Relaxed point defects in Hf3ZrO8 (P1)

Each is one defect in a periodic cell, named by the atoms that it adds and removes. Nearby atoms may have rearranged, and its site needn't be the most stable one. Unless it was free, the lattice is the bulk crystal's, which may come from another functional.

Hf in place of one O atom (Hf25O63Zr8, charge +1, atomic moments summing to 0.8 μB), loosely relaxed in r2SCAN:
96
Lattice="-0.0023 -0.0165 10.5124 10.0809 -0.0064 5.2557 -0.0294 10.1297 5.2562" pbc="T T T"
O 1.013 0.86 1.741
O 4.035 1.225 3.611
O 3.733 3.747 3.922
O 1.643 0.803 4.278
O 6.705 0.751 4.329
O 1.619 5.91 4.377
Hf 0.016 0.013 5.22
Hf 2.578 2.451 5.247
Hf 4.974 5 5.213
O 5.999 3.216 5.762
O 0.959 3.4 5.847
O 1.103 8.46 5.895
O 3.764 1.195 6.304
O 8.684 1.271 6.251
O 3.648 6.295 6.268
O 3.701 3.764 6.577
O 1.133 0.934 6.864
O 6.054 0.704 6.981
O 0.966 5.843 6.993
O 5.983 5.753 6.971
Hf 5.084 2.505 7.548
Hf 5.067 7.537 7.526
Hf 9.799 2.553 7.558
Zr 2.668 9.912 7.837
Zr 2.661 5.093 7.873
Zr 7.684 5.11 7.868
O 6.758 3.225 8.398
O 1.639 3.286 8.436
O 6.731 8.286 8.413
O 1.629 8.215 8.506
O 4.052 1.245 8.891
O 9.042 1.241 8.936
O 4.048 6.312 8.922
O 9.067 6.358 8.917
O 4.079 3.774 9.133
O 9.06 3.807 9.129
O 4.049 8.797 9.133
O 1.658 0.746 9.571
O 6.701 0.722 9.62
O 6.69 5.803 9.63
O 1.684 5.76 9.677
Hf 2.689 2.52 10.044
Hf 7.721 2.517 10.17
Hf 2.675 7.566 10.205
Hf 7.726 7.608 10.166
Hf 0.031 0.024 10.536
Hf 5.03 5.042 10.507
Hf -0.012 5.059 10.521
Hf 10.056 5.099 10.486
Hf 5.03 10.104 10.469
O 6.061 3.253 11.028
O 6.072 8.349 11.057
O 1.055 8.439 11.109
O 1.091 3.265 11.19
O 3.668 1.237 11.48
O 8.756 1.275 11.534
O 3.704 6.324 11.529
O 8.706 6.36 11.536
O 8.671 3.803 11.747
O 3.692 8.821 11.738
O 8.745 8.868 11.738
O 3.69 3.761 11.782
O 6.075 0.696 12.202
O 6.028 5.795 12.244
O 0.94 5.891 12.219
Hf 5.169 2.434 12.747
Hf 10.024 2.573 12.798
Hf -0.024 7.622 12.799
Hf 5.043 7.58 12.784
Hf 10.044 7.587 12.798
Hf 2.461 2.426 12.994
Zr 7.705 5.094 13.144
Zr 2.625 5.226 13.137
Zr 2.661 10.096 13.098
Zr 7.67 10.083 13.117
O 6.688 3.298 13.718
O 1.664 8.321 13.708
O 6.733 8.257 13.67
O 9.1 1.264 14.158
O 4.116 6.326 14.223
O 9.101 6.322 14.196
O 9.107 3.776 14.386
O 4.057 8.843 14.363
O 9.094 8.844 14.393
O 6.706 5.758 14.922
Hf 7.701 2.529 15.397
Hf 2.697 7.6 15.43
Hf 7.719 7.57 15.427
Hf 5.024 10.087 15.732
O 6.081 8.316 16.311
O 8.7 6.35 16.803
O 8.644 3.831 16.93
O 3.757 8.777 16.967
O 8.744 8.87 17.001
Zr 7.733 10.099 18.379
O 9.102 8.862 19.662

Hf in place of one O atom (Hf25O63Zr8, charge +5, atomic moments summing to 0.8 μB), loosely relaxed in r2SCAN:
96
Lattice="-0.0023 -0.0165 10.5124 10.0809 -0.0064 5.2557 -0.0294 10.1297 5.2562" pbc="T T T"
O 1.001 0.772 1.693
Hf 0.004 2.535 2.29
O 1.661 3.226 3.213
O 3.939 1.421 3.501
O 1.606 0.622 4.287
O 6.707 0.852 4.361
O 1.612 5.83 4.382
O 3.847 3.785 4.525
Hf 5.146 2.148 4.988
Hf 2.292 2.367 4.984
Hf -0.021 10.101 5.256
O 0.984 8.358 5.827
O 0.998 3.457 5.922
O 6.195 3.497 6.039
O 8.741 1.272 6.281
O 3.64 6.181 6.379
O 3.728 2.057 6.478
O 3.652 8.775 6.476
O 6.027 0.774 6.78
O 1.165 0.958 6.799
O 0.966 5.86 7.035
O 6.063 5.925 7.033
Hf 0.001 2.569 7.556
Hf 4.978 7.581 7.572
Zr 2.623 10.106 7.793
Zr 7.706 5.074 7.878
Hf 5.27 2.25 8.013
Zr 2.573 5.122 8.021
O 1.655 3.316 8.473
O 6.859 3.326 8.507
O 1.633 8.284 8.461
O 6.503 8.521 8.703
O 9.048 1.259 8.935
O 9.08 6.343 8.946
O 3.948 1.083 8.951
O 4.044 6.332 9.011
O 4.078 3.726 9.104
O 3.944 8.842 9.073
O 9.189 3.801 9.165
O 6.475 0.99 9.414
O 1.582 0.758 9.553
O 6.708 5.818 9.647
O 1.661 5.847 9.683
Hf 2.619 2.484 10.154
Hf 7.836 2.578 10.174
Hf 7.816 7.515 10.177
Hf 2.644 7.636 10.217
Hf 5.356 9.512 10.31
Hf -0.007 5.09 10.55
Hf 5.015 5.11 10.535
Hf 10.054 5.116 10.543
O 6.12 3.325 11.017
O 1.011 3.278 11.071
O 1.034 8.423 11.163
O 6.194 8.033 11.282
O 3.71 1.18 11.431
O 8.758 1.249 11.555
O 8.681 6.318 11.6
O 3.637 6.38 11.607
O 8.694 8.861 11.745
O 3.79 8.963 11.706
O 3.684 3.765 11.777
O 8.683 3.769 11.789
O 6.101 0.692 12.111
O 5.947 5.693 12.338
O 0.996 5.801 12.279
Hf 5.093 2.426 12.468
Hf 10.05 7.611 12.835
Hf 4.982 7.531 12.901
Zr 7.759 0.018 13.124
Zr 7.693 5.093 13.124
Zr 2.574 10.035 13.122
Zr 7.684 10.115 13.1
Zr 2.63 5.012 13.192
O 1.628 8.312 13.737
O 6.598 8.46 13.824
O 6.418 3.168 13.923
O 9.101 1.297 14.186
O 4.044 6.232 14.25
O 9.075 6.35 14.206
O 9.08 3.831 14.363
O 3.97 8.724 14.401
O 9.04 8.87 14.388
O 6.725 5.878 14.866
Hf 7.729 7.602 15.446
Hf 7.968 2.577 15.466
Hf 2.616 7.511 15.479
Hf 5.003 9.97 15.7
Hf 5.13 5.203 15.8
Hf 10.003 10.076 15.766
O 6.054 8.294 16.407
O 8.733 6.338 16.809
O 8.784 3.796 17.011
O 8.692 8.843 17.023
Hf 10.053 7.566 18.071
O 9.049 8.855 19.61

Hf in place of one O atom (Hf25O63Zr8, charge -3, atomic moments summing to 0.9 μB), loosely relaxed in r2SCAN:
96
Lattice="-0.0023 -0.0165 10.5124 10.0809 -0.0064 5.2557 -0.0294 10.1297 5.2562" pbc="T T T"
O 0.916 0.681 1.8
Hf 0.064 2.533 2.309
O 1.73 3.149 3.222
O 3.941 1.24 3.677
O 1.603 0.624 4.432
O 6.641 0.906 4.419
O 1.697 5.783 4.409
Hf 2.609 2.456 5.044
Hf 4.923 0.079 5.334
Hf -0.004 5.097 5.263
O 0.965 3.297 5.842
O 6.322 3.555 5.829
O 0.982 8.32 5.824
O 8.706 1.248 6.344
O 3.581 6.403 6.363
O 3.407 1.152 6.463
O 3.676 3.827 6.483
O 0.955 5.778 7.033
O 0.861 0.705 7.056
O 5.979 0.699 7.053
O 6.009 5.905 7.088
Hf 5.026 2.495 7.369
Hf 5 7.689 7.569
Zr 7.676 5.045 7.837
Zr 2.708 5.081 7.846
Zr 7.707 0.014 7.909
Zr 2.604 10.104 7.903
O 1.697 3.195 8.38
O 6.755 3.196 8.392
O 1.652 8.226 8.443
O 6.673 8.372 8.47
O 4.054 1.272 8.935
O 9.058 6.326 8.919
O 4.054 6.383 8.943
O 9.112 1.287 8.972
O 4.102 3.834 9.041
O 9.141 3.804 9.117
O 3.997 8.868 9.154
O 6.702 5.838 9.597
O 1.64 0.685 9.667
O 6.748 0.736 9.679
O 1.73 5.745 9.666
Hf 2.689 2.534 10.059
Hf 7.794 2.567 10.117
Hf 2.657 7.585 10.204
Hf 7.661 7.591 10.211
Hf 4.99 5.149 10.439
Hf 0.066 5.079 10.568
Hf 10.043 10.085 10.555
O 6.239 3.547 11.03
O 1.01 3.177 11.054
O 0.951 8.292 11.064
O 6.034 8.443 11.07
O 3.482 1.163 11.505
O 3.602 3.786 11.492
O 8.736 6.359 11.511
O 8.64 1.297 11.592
O 3.712 6.341 11.562
O 8.755 3.83 11.716
O 3.605 8.83 11.758
O 8.688 8.846 11.802
Hf 5.028 2.381 12.138
O 6.098 6.019 12.142
O 5.969 0.519 12.253
O 1.008 5.757 12.284
Hf 10.03 2.561 12.798
Hf -0.011 7.495 12.798
Hf 10.022 7.547 12.827
Hf 5.009 7.639 12.763
Zr 7.546 4.982 13.123
Zr 7.703 0.017 13.203
Zr 2.572 10.109 13.196
Zr 2.963 4.792 13.277
O 7.053 3.028 13.595
O 1.595 8.269 13.719
O 6.665 8.365 13.724
O 9.096 6.335 14.204
O 4.107 6.355 14.239
O 9.158 1.243 14.269
O 9.23 3.816 14.393
O 3.972 8.843 14.376
O 9.066 8.871 14.407
Hf 5.266 2.747 14.665
O 6.77 5.873 14.896
Hf 2.625 7.561 15.422
Hf 7.726 7.606 15.427
Hf 7.981 2.551 15.47
Hf 4.986 10.086 15.711
Hf 5.067 5.307 15.795
Hf 9.993 10.107 15.832
O 5.991 8.251 16.286
O 8.698 6.309 16.794
O 8.837 3.786 17.037
O 3.646 8.852 17.002
O 8.669 8.838 17.054
O 9.013 8.845 19.71

Zr in place of one O atom (Hf24O63Zr9, charge +2), loosely relaxed in r2SCAN:
96
Lattice="-0.0023 -0.0165 10.5124 10.0809 -0.0064 5.2557 -0.0294 10.1297 5.2562" pbc="T T T"
O 1.001 0.84 1.709
O 4.052 1.265 3.699
O 3.412 3.775 4.028
O 1.601 0.982 4.226
O 6.716 0.744 4.312
O 1.591 5.918 4.347
Hf 0.024 0.022 5.199
Hf 4.98 4.994 5.248
Hf 2.619 2.379 5.377
O 5.971 3.197 5.757
O 0.982 3.415 5.812
O 1.09 8.44 5.879
O 8.675 1.26 6.211
O 3.645 6.281 6.273
O 3.802 1.165 6.382
O 3.72 3.737 6.639
O 1.199 0.982 6.819
O 6.079 0.709 6.983
O 5.979 5.743 6.965
O 0.975 5.854 6.993
Hf 9.763 2.517 7.488
Hf 5.064 7.542 7.526
Hf 5.114 2.493 7.596
Zr 2.69 9.945 7.843
Zr 2.661 5.094 7.889
Zr 7.701 5.115 7.864
O 6.793 3.233 8.396
O 1.628 3.292 8.438
O 6.734 8.274 8.41
O 1.624 8.28 8.517
O 4.059 1.229 8.923
O 9.026 1.235 8.903
O 4.054 6.317 8.928
O 9.066 6.361 8.919
O 9.134 3.802 9.087
O 4.055 8.818 9.129
O 4.069 3.764 9.168
O 1.65 0.745 9.551
O 6.699 0.72 9.621
O 6.703 5.786 9.627
O 1.675 5.789 9.668
Hf 2.667 2.507 10.049
Hf 7.749 2.517 10.149
Hf 2.685 7.58 10.2
Hf 7.729 7.6 10.163
Hf 0.028 0.005 10.519
Hf 5.04 5.036 10.513
Hf 10.051 5.12 10.498
Hf 5.062 10.099 10.484
O 6.073 3.224 11.014
O 6.085 8.347 11.063
O 1.08 8.485 11.111
O 1.088 3.289 11.188
O 3.642 1.243 11.503
O 8.782 1.266 11.509
O 3.704 6.333 11.529
O 8.703 6.361 11.549
O 8.667 3.8 11.726
O 3.707 8.816 11.738
O 8.75 8.862 11.734
O 3.74 3.789 11.834
O 6.065 0.662 12.196
O 6.031 5.797 12.236
O 0.944 5.889 12.207
Hf 5.186 2.393 12.706
Hf 10.024 2.58 12.778
Hf -0.019 7.616 12.794
Hf 5.052 7.573 12.785
Hf 10.052 7.596 12.803
Zr 2.449 2.443 13.024
Zr 7.701 5.101 13.144
Zr 2.649 5.259 13.109
Zr 2.671 10.068 13.119
Zr 7.672 10.058 13.115
O 6.617 3.321 13.726
O 6.737 8.248 13.677
O 1.669 8.309 13.704
O 9.101 1.265 14.125
O 4.127 6.294 14.22
O 9.098 6.324 14.198
O 9.085 3.775 14.361
O 4.055 8.818 14.368
O 9.1 8.845 14.397
O 6.703 5.75 14.93
Hf 7.68 2.528 15.373
Hf 2.683 7.578 15.44
Hf 7.72 7.567 15.431
Hf 5.024 10.072 15.722
Hf 10.061 5.056 15.759
O 6.072 8.304 16.308
O 8.706 6.346 16.804
O 8.622 3.823 16.897
O 3.742 8.779 16.974
O 8.756 8.868 16.987
Zr 7.745 10.081 18.371
O 9.101 8.857 19.647

Zr in place of one O atom (Hf24O63Zr9, charge +4, atomic moments summing to 1.5 μB), loosely relaxed in r2SCAN:
96
Lattice="-0.0023 -0.0165 10.5124 10.0809 -0.0064 5.2557 -0.0294 10.1297 5.2562" pbc="T T T"
O 1.003 0.877 1.724
O 4.039 1.262 3.51
O 3.135 3.703 4.039
O 6.659 0.815 4.233
O 1.601 1.053 4.186
O 1.585 5.93 4.369
Hf 0.033 0.028 5.189
Hf 5.03 5.033 5.317
Hf 2.513 2.399 5.472
O 5.966 3.224 5.739
O 0.914 3.459 5.87
O 1.177 8.537 5.974
O 8.67 1.264 6.203
O 3.801 1.141 6.302
O 3.655 6.298 6.312
O 3.72 3.736 6.652
O 1.212 1.035 6.794
O 6.095 0.729 6.925
O 6 5.763 6.98
O 0.993 5.9 6.996
Hf 9.714 2.509 7.465
Hf 5.082 7.552 7.547
Hf 5.128 2.466 7.57
Zr 2.618 9.822 7.773
Zr 2.669 5.111 7.908
Zr 7.719 5.117 7.884
O 6.801 3.239 8.374
O 1.595 3.305 8.425
O 6.738 8.295 8.432
O 1.596 8.28 8.58
O 4.018 1.203 8.845
O 9.01 1.235 8.88
O 9.066 6.365 8.937
O 4.073 6.32 8.961
O 9.163 3.803 9.07
O 4.017 8.828 9.118
O 4.043 3.749 9.214
O 1.619 0.707 9.496
O 6.668 0.747 9.564
O 6.705 5.775 9.642
O 1.683 5.793 9.683
Hf 2.636 2.44 9.931
Hf 7.749 2.521 10.128
Hf 2.707 7.567 10.234
Hf 7.725 7.595 10.175
Hf 5.065 10.097 10.447
Hf 0.012 0.001 10.503
Hf 5.05 5.012 10.54
Hf -0.013 5.077 10.5
Hf 10.034 5.144 10.522
O 6.058 3.193 10.995
O 6.099 8.374 11.07
O 1.137 8.551 11.169
O 1.161 3.257 11.251
O 3.625 1.27 11.444
O 8.789 1.27 11.493
O 3.691 6.298 11.57
O 8.706 6.379 11.576
O 8.619 3.817 11.718
O 3.743 8.782 11.733
O 8.771 8.867 11.723
O 6.115 0.622 12.124
O 3.821 3.772 12.057
O 6.046 5.809 12.234
O 0.965 5.87 12.221
Hf 5.313 2.325 12.713
Hf 9.969 2.596 12.78
Hf -0.013 7.601 12.805
Hf 5.075 7.56 12.796
Hf 10.034 7.597 12.82
Zr 2.437 2.395 12.973
Zr 2.646 10.004 13.048
Zr 7.655 10.048 13.102
Zr 7.71 5.126 13.156
Zr 2.665 5.277 13.157
O 6.656 3.34 13.708
O 6.749 8.245 13.684
O 1.68 8.261 13.726
O 9.084 1.261 14.131
O 4.13 6.255 14.248
O 9.12 6.331 14.225
O 9.094 3.783 14.368
O 4.051 8.791 14.365
O 9.103 8.856 14.399
O 6.718 5.757 14.943
Hf 7.675 2.541 15.364
Hf 7.732 7.576 15.45
Hf 2.688 7.575 15.463
Hf 5.024 10.067 15.681
O 6.073 8.293 16.304
O 8.725 6.345 16.819
O 8.635 3.823 16.889
O 3.776 8.789 16.979
O 8.782 8.865 16.981
Zr 7.767 10.064 18.362
O 9.117 8.85 19.651

Zr in place of one O atom (Hf24O63Zr9, charge +6), loosely relaxed in r2SCAN:
96
Lattice="-0.0023 -0.0165 10.5124 10.0809 -0.0064 5.2557 -0.0294 10.1297 5.2562" pbc="T T T"
O 1.076 0.853 1.628
Hf 0.048 2.549 2.28
O 3.829 1.567 3.21
O 1.67 3.238 3.246
O 1.557 0.589 4.209
O 6.593 0.931 4.405
O 1.603 5.859 4.385
Zr 5.083 2.377 4.56
O 3.714 3.866 4.797
Hf 2.239 2.266 5.01
Hf -0.016 5.115 5.306
Hf 0.008 10.102 5.261
O 3.944 1.391 5.945
O 0.984 3.444 5.918
O 6.123 3.404 5.976
O 1.085 8.467 5.955
O 8.786 1.252 6.297
O 3.631 6.244 6.463
O 3.755 8.771 6.527
O 1.228 1.053 6.71
O 6.163 0.628 6.898
O 0.985 5.886 7.016
O 6.042 5.886 7.112
Hf -0.014 7.583 7.624
Hf 5.015 7.622 7.696
Zr 2.598 10.043 7.724
Hf 5.345 2.201 7.879
Zr 7.733 5.083 7.929
Zr 2.581 5.183 8.061
O 1.619 3.391 8.441
O 6.88 3.314 8.453
O 1.661 8.259 8.513
O 3.825 1.186 8.641
O 6.482 8.59 8.833
O 9.068 1.252 8.944
O 4.089 3.768 8.991
O 9.079 6.355 8.997
O 4.039 6.403 9.09
O 9.191 3.816 9.165
O 3.952 8.976 9.189
O 1.498 0.806 9.444
O 6.434 1.064 9.418
O 1.643 5.893 9.717
O 6.689 5.876 9.655
Hf 2.619 2.473 10.029
Hf 7.859 2.583 10.151
Hf 7.799 7.527 10.229
Hf 2.664 7.668 10.27
Hf -0.004 5.053 10.544
Hf 4.992 5.123 10.53
Hf 5.319 9.623 10.543
O 6.163 3.409 10.933
O 1.008 3.278 11.045
O 3.796 1.107 11.132
O 1.117 8.522 11.294
O 6.213 8.113 11.381
O 8.773 1.246 11.557
O 8.685 6.314 11.628
O 3.66 3.746 11.67
O 3.616 6.355 11.669
O 8.683 3.765 11.795
O 8.743 8.843 11.805
O 3.811 8.859 11.803
O 6.147 0.611 12.064
Hf 5.062 2.322 12.151
O 5.948 5.738 12.323
O 0.986 5.792 12.3
Hf 10.054 2.569 12.82
Hf -0.025 7.556 12.869
Hf 4.976 7.49 12.959
Zr 7.656 5.057 13.116
Zr 2.508 9.978 13.071
Zr 7.745 -0.012 13.16
Zr 2.605 5.005 13.203
Zr 7.76 10.073 13.166
O 6.339 3.253 13.707
O 1.558 8.317 13.849
O 6.492 8.582 14.037
O 9.019 1.293 14.187
O 9.062 6.314 14.227
O 4.042 6.215 14.31
O 9.021 3.802 14.392
O 3.904 8.728 14.429
O 9.061 8.821 14.444
O 6.69 5.88 14.88
Hf 7.969 2.538 15.546
Hf 2.608 7.514 15.533
Hf 7.772 7.542 15.495
Hf 5.175 9.781 15.612
Hf 10.009 10.075 15.792
Hf 5.102 5.286 15.906
O 6.121 8.195 16.523
O 8.739 6.311 16.848
O 8.766 3.782 17.028
O 8.718 8.832 17.07
O 9.035 8.851 19.667

Zr in place of one O atom (Hf24O63Zr9, charge -2), loosely relaxed in r2SCAN:
96
Lattice="-0.0023 -0.0165 10.5124 10.0809 -0.0064 5.2557 -0.0294 10.1297 5.2562" pbc="T T T"
O 0.959 0.716 1.725
Hf -0.001 2.508 2.293
O 1.688 3.125 3.146
O 3.946 1.235 3.547
O 1.585 0.614 4.345
O 6.688 0.827 4.416
O 1.525 5.966 4.363
Zr 5.141 2.576 4.803
Hf 2.441 2.469 4.942
O 0.986 8.367 5.816
O 0.941 3.393 5.861
O 6.46 3.699 6.088
O 3.728 1.256 6.187
O 8.711 1.271 6.31
O 3.541 6.396 6.34
O 3.85 3.761 6.447
O 1.031 0.821 6.932
O 6.049 0.736 6.993
O 0.935 5.796 7.025
O 5.996 5.982 7.053
Hf 5.102 2.522 7.596
Hf 4.971 7.665 7.556
Zr 2.681 0.027 7.845
Zr 2.691 5.044 7.81
Zr 7.613 4.992 7.778
Zr 7.715 -0.003 7.882
Zr 2.608 10.109 7.853
O 1.727 3.188 8.363
O 1.646 8.234 8.426
O 6.784 3.194 8.507
O 6.617 8.408 8.501
O 4.062 1.253 8.889
O 4.04 6.329 8.914
O 8.987 6.328 8.876
O 9.094 1.263 8.958
O 4.084 3.799 9.087
O 9.132 3.79 9.142
O 3.97 8.812 9.134
O 1.676 0.692 9.616
O 1.719 5.729 9.62
O 6.684 5.792 9.617
O 6.725 0.734 9.665
Hf 2.686 2.533 10.119
Hf 7.698 7.567 10.142
Hf 7.777 2.549 10.196
Hf 2.64 7.529 10.185
Hf 4.998 5.087 10.492
Hf 10.026 5.12 10.495
Hf 4.991 9.976 10.491
Hf 0.065 5.064 10.564
O 1.015 3.195 11.012
O 6.104 3.339 11.03
O 0.972 8.302 11.055
O 6.057 8.303 11.098
O 3.652 1.226 11.436
O 3.723 6.358 11.533
O 8.684 6.352 11.531
O 8.716 1.265 11.588
O 3.626 3.769 11.612
O 8.681 3.797 11.758
O 3.656 8.843 11.757
O 8.7 8.861 11.757
O 6.016 0.655 12.254
O 1.011 5.778 12.253
O 6.025 5.809 12.252
Hf 4.989 2.503 12.561
Hf 10.053 2.564 12.8
Hf 0.011 7.494 12.81
Hf 5 7.565 12.806
Hf 10.041 7.581 12.804
Zr 7.71 0.006 13.163
Zr 7.676 5.061 13.162
Zr 2.816 4.833 13.333
O 6.75 3.205 13.731
O 6.682 8.327 13.697
O 1.633 8.371 13.664
O 9.142 1.259 14.209
O 4.08 6.332 14.246
O 9.094 6.34 14.186
O 9.172 3.819 14.362
O 4.02 8.847 14.366
O 9.063 8.849 14.402
O 6.72 5.862 14.868
Hf 2.61 7.614 15.393
Hf 7.708 7.587 15.432
Hf 7.885 2.581 15.451
Hf 5.013 10.092 15.732
Hf 5.001 5.259 15.804
Hf 10.007 10.08 15.798
O 6.02 8.323 16.313
O 8.708 6.308 16.764
O 8.882 3.799 17.038
O 3.651 8.866 16.982
O 8.695 8.827 17.051
O 9.049 8.833 19.669
Hf 10.046 10.104 21.018

Zr in place of one O atom (Hf24O63Zr9, charge -4, atomic moments summing to 1.4 μB), loosely relaxed in r2SCAN:
96
Lattice="-0.0023 -0.0165 10.5124 10.0809 -0.0064 5.2557 -0.0294 10.1297 5.2562" pbc="T T T"
O 0.919 0.711 1.787
Hf 0.032 2.55 2.289
O 1.722 3.201 3.146
O 3.957 1.281 3.617
O 1.607 0.662 4.39
Zr 5.295 2.837 4.418
O 1.647 5.827 4.371
O 6.696 0.781 4.572
Hf 2.59 2.489 4.908
Hf 4.955 0.024 5.336
O 0.985 3.305 5.82
O 0.986 8.356 5.816
O 6.421 3.583 6.116
O 3.846 3.757 6.322
O 3.564 6.377 6.347
O 3.471 1.188 6.372
O 8.696 1.297 6.378
O 0.902 0.737 7.027
O 0.977 5.769 7.026
O 5.951 0.671 7.117
O 6.001 5.948 7.104
Hf 5.07 2.497 7.486
Hf 5.024 7.724 7.558
Zr 7.641 5.009 7.813
Zr 2.731 5.061 7.815
Zr 2.619 0.002 7.893
Zr 7.727 0.05 7.921
Zr 2.617 10.109 7.872
O 1.718 3.196 8.356
O 1.658 8.233 8.427
O 6.726 3.188 8.541
O 6.688 8.371 8.48
O 4.039 1.272 8.929
O 9.039 6.335 8.885
O 4.071 6.39 8.932
O 9.122 1.329 8.997
O 4.102 3.827 9.034
O 9.13 3.819 9.116
O 3.993 8.884 9.154
O 1.655 0.683 9.648
O 1.788 5.695 9.641
O 6.708 5.818 9.621
O 6.777 0.723 9.731
Hf 2.695 2.526 10.091
Hf 7.795 2.578 10.186
Hf 2.639 7.573 10.173
Hf 7.685 7.596 10.194
Hf 0.029 5.116 10.517
Hf 10.049 5.107 10.511
Hf 5.001 5.151 10.483
Hf 10.031 -0.008 10.564
Hf 10.04 10.118 10.553
O 1.007 3.185 11
O 0.956 8.32 11.051
O 6.014 8.39 11.066
O 6.239 3.577 11.163
O 3.472 1.149 11.499
O 8.807 6.423 11.459
O 8.679 1.28 11.601
O 3.654 3.737 11.563
O 3.661 6.334 11.564
O 8.734 3.815 11.712
O 3.613 8.824 11.755
O 8.678 8.886 11.784
O 1.001 5.796 12.24
O 6.021 5.993 12.167
O 5.845 0.33 12.332
Hf 5.069 2.302 12.321
Hf 10.036 2.581 12.791
Hf 10.012 7.538 12.812
Hf 5.034 7.644 12.786
Zr 7.176 4.568 13.144
Zr 7.667 0.094 13.228
Zr 2.852 4.93 13.203
O 6.96 2.428 13.352
O 1.597 8.29 13.691
O 6.677 8.397 13.709
O 4.078 6.372 14.227
O 9.201 1.267 14.287
O 9.095 3.85 14.314
O 9.31 6.461 14.366
O 3.97 8.86 14.369
O 9.061 8.933 14.38
O 6.797 5.934 14.8
Hf 7.932 2.573 15.437
Hf 2.62 7.591 15.42
Hf 7.765 7.616 15.389
Hf 4.992 10.097 15.721
Hf 5.14 5.385 15.776
O 5.984 8.208 16.25
O 8.658 6.323 16.815
O 8.886 3.826 17.022
O 3.623 8.829 16.977
O 8.667 8.872 17.047
Hf 10.023 7.54 18.054
O 9.032 8.866 19.682

Zr in place of one O atom (Hf24O63Zr9, charge +3, atomic moments summing to 0.7 μB), loosely relaxed in r2SCAN:
96
Lattice="-0.0023 -0.0165 10.5124 10.0809 -0.0064 5.2557 -0.0294 10.1297 5.2562" pbc="T T T"
O 0.977 0.87 1.722
O 4.073 1.286 3.59
O 3.296 3.743 4.068
O 1.618 1.036 4.216
O 6.701 0.766 4.28
O 1.579 5.92 4.349
Hf 0.037 0.023 5.192
Hf 4.989 5.001 5.271
Hf 2.567 2.407 5.451
O 5.963 3.197 5.742
O 0.95 3.449 5.852
O 1.112 8.473 5.902
O 8.651 1.263 6.207
O 3.804 1.151 6.344
O 3.645 6.281 6.286
O 3.727 3.735 6.67
O 1.21 1.016 6.811
O 6.08 0.708 6.964
O 5.984 5.748 6.965
O 0.983 5.882 6.995
Hf 9.712 2.504 7.458
Hf 5.067 7.546 7.528
Hf 5.13 2.473 7.588
Hf -0.023 7.616 7.558
Zr 2.69 9.934 7.823
Zr 2.661 5.107 7.9
Zr 7.705 5.122 7.869
O 6.811 3.23 8.376
O 1.612 3.296 8.442
O 6.734 8.281 8.414
O 1.615 8.298 8.545
O 4.037 1.217 8.893
O 9.021 1.233 8.89
O 4.062 6.321 8.939
O 9.06 6.366 8.928
O 9.156 3.803 9.072
O 4.047 8.83 9.126
O 4.058 3.755 9.204
O 1.637 0.727 9.531
O 6.683 0.732 9.596
O 6.701 5.781 9.63
O 1.678 5.793 9.674
Hf 2.655 2.473 9.989
Hf 7.76 2.518 10.136
Hf 2.695 7.582 10.208
Hf 7.726 7.601 10.168
Hf 0.02 0 10.512
Hf 5.048 5.03 10.524
Hf -0.017 5.076 10.501
Hf 10.037 5.141 10.51
Hf 5.068 10.098 10.467
O 6.076 3.211 10.993
O 6.088 8.357 11.066
O 1.106 8.517 11.137
O 1.127 3.271 11.238
O 3.623 1.257 11.49
O 8.792 1.268 11.5
O 3.695 6.308 11.542
O 8.702 6.375 11.564
O 8.642 3.811 11.719
O 3.72 8.797 11.734
O 8.758 8.868 11.732
O 3.794 3.758 11.961
O 6.089 0.645 12.158
O 6.038 5.796 12.233
O 0.95 5.877 12.213
Hf 5.269 2.366 12.695
Hf 9.994 2.59 12.781
Hf -0.012 7.607 12.801
Hf 5.053 7.558 12.789
Zr 2.414 2.409 13.017
Zr 7.712 5.124 13.148
Zr 2.654 5.236 13.122
Zr 2.66 10.036 13.085
Zr 7.658 10.042 13.115
O 6.646 3.326 13.707
O 6.741 8.234 13.678
O 1.67 8.294 13.713
O 9.094 1.265 14.128
O 4.127 6.263 14.227
O 9.114 6.332 14.214
O 9.093 3.782 14.36
O 4.054 8.8 14.361
O 9.096 8.852 14.403
O 6.709 5.744 14.935
Hf 7.674 2.536 15.361
Hf 2.678 7.57 15.446
Hf 7.724 7.568 15.439
Hf 5.019 10.06 15.704
O 6.074 8.302 16.304
O 8.712 6.344 16.811
O 8.622 3.824 16.881
O 3.753 8.782 16.97
O 8.774 8.866 16.984
Zr 7.758 10.068 18.366
O 9.103 8.856 19.649
